Relaxed structures: Fm-3m CaTe(100) on Fd-3m Ag2MoO4(110)

6 cells of CaTe(100) on 2 of Ag2MoO4(110), with [001] along [1-10]; the film is strained by +2.7% and −3.1% in the plane and +0.3% along its normal. The learned potential PET-MAD placed the film on the substrate, for up to three pairs of terminations. DFT then relaxed up to 6 Å on each side of the interface, with the rest of the substrate held and the rest of the film rigid, and the same atoms of each slab alone.

The interface (48 Ag, 36 Ca, 24 Mo, 96 O and 36 Te atoms), relaxed in r2SCAN+rVV10:
240
Lattice="6.5335 0 0 0 18.4796 0 0 0 50.4" pbc="T T F"
O 3.537 0.597 6.617
O 3.537 9.836 6.617
O 6.444 1.494 6.652
O 6.444 10.734 6.652
Ag 0.499 8.697 6.944
Ag 0.499 17.936 6.944
O 2.169 7.411 7.329
O 2.169 16.651 7.329
O 5.073 7.754 7.84
Mo 3.467 8.62 7.797
O 5.073 16.994 7.84
Mo 3.467 17.859 7.797
Ag 1.746 5.443 8.054
Ag 4.962 5.599 8.133
Ag 1.746 14.683 8.054
Ag 4.962 14.839 8.133
Mo 6.421 2.376 8.155
O 4.995 3.45 8.187
Mo 6.421 11.616 8.155
O 4.995 12.69 8.187
O 1.385 3.336 8.289
O 1.385 12.575 8.289
O 3.138 0.175 9.342
O 3.138 9.415 9.342
O 6.346 1.226 9.534
O 6.346 10.466 9.534
Ag 3.24 3.157 9.746
Ag 3.24 12.396 9.746
Ag 0.044 8.08 9.805
Ag 0.044 17.32 9.805
O 3.298 6.015 9.937
O 3.298 15.255 9.937
O 0.1 5.686 9.971
O 0.1 14.926 9.971
Ag 1.703 1.15 11.224
Ag 1.703 10.389 11.224
Ag 4.725 1.185 11.297
O 5.084 3.622 11.301
Ag 4.725 10.424 11.297
O 5.084 12.862 11.301
O 1.455 3.544 11.377
Mo 0.025 4.615 11.376
Mo 3.267 6.988 11.401
O 1.788 7.989 11.441
O 4.724 8.011 11.45
O 1.455 12.783 11.377
Mo 0.025 13.855 11.376
Mo 3.267 16.228 11.401
O 1.788 17.229 11.441
O 4.724 17.25 11.45
O 0 5.648 12.813
O 3.267 5.902 12.813
O 0 14.888 12.813
O 3.267 15.142 12.813
Ag 3.267 3.465 12.993
Ag 0 8.085 12.993
Ag 3.267 12.705 12.993
Ag 0 17.325 12.993
O 3.267 1.028 13.172
O 0 1.282 13.172
O 3.267 10.268 13.172
O 0 10.522 13.172
Mo 3.267 0 14.626
Mo 0 2.31 14.626
O 1.454 3.338 14.626
O 5.079 3.338 14.626
Ag 1.633 5.775 14.626
Ag 4.9 5.775 14.626
O 1.813 8.212 14.626
O 4.721 8.212 14.626
Mo 3.267 9.24 14.626
Mo 0 11.55 14.626
O 1.454 12.578 14.626
O 5.079 12.578 14.626
Ag 1.633 15.015 14.626
Ag 4.9 15.015 14.626
O 1.813 17.451 14.626
O 4.721 17.451 14.626
O 3.267 1.028 16.08
O 0 1.282 16.08
O 3.267 10.268 16.08
O 0 10.522 16.08
Ag 3.267 3.465 16.259
Ag 0 8.085 16.259
Ag 3.267 12.705 16.259
Ag 0 17.325 16.259
O 0 5.648 16.439
O 3.267 5.902 16.439
O 0 14.888 16.439
O 3.267 15.142 16.439
Ag 1.633 1.155 17.893
Ag 4.9 1.155 17.893
O 1.454 3.592 17.893
O 5.079 3.592 17.893
Mo 0 4.62 17.893
Mo 3.267 6.93 17.893
O 1.813 7.958 17.893
O 4.721 7.958 17.893
Ag 1.633 10.395 17.893
Ag 4.9 10.395 17.893
O 1.454 12.832 17.893
O 5.079 12.832 17.893
Mo 0 13.86 17.893
Mo 3.267 16.17 17.893
O 1.813 17.198 17.893
O 4.721 17.198 17.893
O 0 5.648 19.347
O 3.267 5.902 19.347
O 0 14.888 19.347
O 3.267 15.142 19.347
Ag 3.267 3.465 19.526
Ag 0 8.085 19.526
Ag 3.267 12.705 19.526
Ag 0 17.325 19.526
O 3.267 1.028 19.705
O 0 1.282 19.705
O 3.267 10.268 19.705
O 0 10.522 19.705
O 1.417 3.411 21.066
Ag 4.741 5.733 21.118
O 1.852 8.179 21.084
O 4.776 8.261 21.082
O 5.114 12.651 21.065
Ag 1.782 14.975 21.119
O 4.679 17.42 21.086
O 1.755 17.504 21.084
Mo 0.041 2.291 21.17
O 5.082 3.264 21.222
Ag 1.725 5.797 21.226
Mo 3.282 9.23 21.154
Mo 6.49 11.533 21.169
O 1.449 12.507 21.221
Ag 4.803 15.037 21.225
Mo 3.249 18.471 21.156
O 3.248 0.964 22.636
Ag 3.361 3.473 22.634
O 3.283 10.201 22.635
Ag 3.16 12.713 22.634
O 0.184 1.335 22.652
Ag 6.362 8.156 22.747
O 6.345 10.577 22.651
Ag 0.165 17.392 22.749
O 6.39 5.658 22.774
O 0.13 14.894 22.778
O 3.543 6.65 23.021
O 2.98 15.881 23.019
O 1.63 3.766 24.035
O 4.884 13.002 24.037
Mo 0.07 4.609 24.188
O 1.546 8.324 24.193
Mo 6.444 13.846 24.192
O 4.972 17.557 24.192
O 5.245 3.423 24.41
O 1.269 12.66 24.416
Mo 3.035 7.426 24.502
Mo 3.482 16.662 24.5
Ag 1.783 1.444 24.665
Ag 4.738 10.68 24.663
Ag 5.296 1.207 25.183
O 4.34 8.459 25.237
Ag 1.215 10.447 25.192
O 2.174 17.697 25.227
O 0.103 5.626 25.592
O 2.7 6.117 25.631
O 6.408 14.863 25.596
O 3.811 15.355 25.633
Ag 3.523 3.875 25.857
Ag 2.989 13.114 25.861
Te 1.708 2.537 27.453
Ca 1.393 5.789 27.494
Ca 4.729 8.634 27.479
Te 4.802 11.777 27.457
Ca 5.117 15.029 27.498
Ca 1.78 17.873 27.47
Te 1.436 8.934 27.601
Te 5.073 18.175 27.596
Te 4.732 5.616 28.039
Te 1.777 14.857 28.041
Ca 5.076 2.656 28.101
Ca 1.433 11.897 28.103
Te 1.563 5.709 30.921
Ca 1.557 8.77 30.939
Te 4.823 8.832 30.884
Te 4.944 14.949 30.922
Ca 4.949 18.009 30.937
Te 1.683 18.072 30.882
Ca 1.689 2.647 30.983
Ca 4.817 11.888 30.983
Te 4.94 2.613 31.088
Ca 4.838 5.746 31.054
Te 1.566 11.853 31.089
Ca 1.668 14.987 31.055
Te 1.62 2.638 34.159
Ca 4.886 2.638 34.159
Ca 1.62 5.718 34.159
Te 4.886 5.718 34.159
Te 1.62 8.798 34.159
Ca 4.886 8.798 34.159
Ca 1.62 11.878 34.159
Te 4.886 11.878 34.159
Te 1.62 14.958 34.159
Ca 4.886 14.958 34.159
Ca 1.62 18.038 34.159
Te 4.886 18.038 34.159
Ca 1.62 2.638 37.349
Te 4.886 2.638 37.349
Te 1.62 5.718 37.349
Ca 4.886 5.718 37.349
Ca 1.62 8.798 37.349
Te 4.886 8.798 37.349
Te 1.62 11.878 37.349
Ca 4.886 11.878 37.349
Ca 1.62 14.958 37.349
Te 4.886 14.958 37.349
Te 1.62 18.038 37.349
Ca 4.886 18.038 37.349
Te 1.623 2.643 40.503
Te 4.89 5.723 40.503
Te 1.623 8.803 40.503
Te 4.89 11.883 40.503
Te 1.623 14.962 40.503
Te 4.89 18.042 40.503
Ca 4.897 2.641 40.56
Ca 1.63 5.721 40.56
Ca 4.897 8.801 40.56
Ca 1.63 11.881 40.56
Ca 4.897 14.96 40.56
Ca 1.63 18.041 40.56
Ca 1.626 2.641 43.597
Ca 4.893 5.721 43.597
Ca 1.626 8.801 43.597
Ca 4.893 11.881 43.597
Ca 1.626 14.961 43.597
Ca 4.893 18.041 43.597
Te 4.892 2.643 43.769
Te 1.625 5.723 43.769
Te 4.892 8.803 43.769
Te 1.625 11.883 43.769
Te 4.892 14.963 43.769
Te 1.625 18.043 43.769

The strained slab of Fm-3m CaTe(100) alone (36 Ca and 36 Te atoms), relaxed in r2SCAN+rVV10:
72
Lattice="6.5335 0 0 0 18.4796 0 0 0 30.24" pbc="T T F"
Te 1.613 2.692 7.107
Te 4.878 5.772 7.106
Te 1.615 8.853 7.107
Te 4.882 11.932 7.107
Te 1.613 15.011 7.107
Te 4.88 18.092 7.106
Ca 4.878 2.691 7.281
Ca 1.615 5.771 7.28
Ca 4.885 8.85 7.281
Ca 1.623 11.931 7.281
Ca 4.882 15.011 7.281
Ca 1.612 18.09 7.282
Ca 1.616 2.688 10.311
Ca 4.883 5.769 10.312
Ca 1.615 8.848 10.311
Ca 4.882 11.929 10.311
Ca 1.615 15.008 10.311
Ca 4.881 18.087 10.312
Te 4.882 2.69 10.371
Te 1.615 5.769 10.371
Te 4.882 8.85 10.37
Te 1.615 11.93 10.371
Te 4.882 15.01 10.371
Te 1.615 18.09 10.37
Te 1.611 2.688 13.525
Ca 4.878 2.688 13.525
Ca 1.611 5.768 13.525
Te 4.878 5.768 13.525
Te 1.611 8.848 13.525
Ca 4.878 8.848 13.525
Ca 1.611 11.928 13.525
Te 4.878 11.928 13.525
Te 1.611 15.008 13.525
Ca 4.878 15.008 13.525
Ca 1.611 18.087 13.525
Te 4.878 18.087 13.525
Ca 1.611 2.688 16.715
Te 4.878 2.688 16.715
Te 1.611 5.768 16.715
Ca 4.878 5.768 16.715
Ca 1.611 8.848 16.715
Te 4.878 8.848 16.715
Te 1.611 11.928 16.715
Ca 4.878 11.928 16.715
Ca 1.611 15.008 16.715
Te 4.878 15.008 16.715
Te 1.611 18.087 16.715
Ca 4.878 18.087 16.715
Te 1.615 2.693 19.869
Ca 4.889 2.691 19.925
Ca 1.622 5.771 19.925
Te 4.882 5.772 19.869
Te 1.615 8.852 19.869
Ca 4.889 8.851 19.925
Ca 1.622 11.931 19.925
Te 4.882 11.932 19.869
Te 1.615 15.012 19.869
Ca 4.889 15.01 19.925
Ca 1.622 18.09 19.925
Te 4.882 18.092 19.869
Ca 1.618 2.691 22.962
Ca 4.885 5.771 22.962
Ca 1.618 8.851 22.962
Ca 4.885 11.931 22.962
Ca 1.618 15.011 22.962
Ca 4.885 18.091 22.962
Te 4.884 2.693 23.134
Te 1.617 5.773 23.134
Te 4.884 8.853 23.134
Te 1.617 11.933 23.134
Te 4.884 15.013 23.134
Te 1.617 18.093 23.134
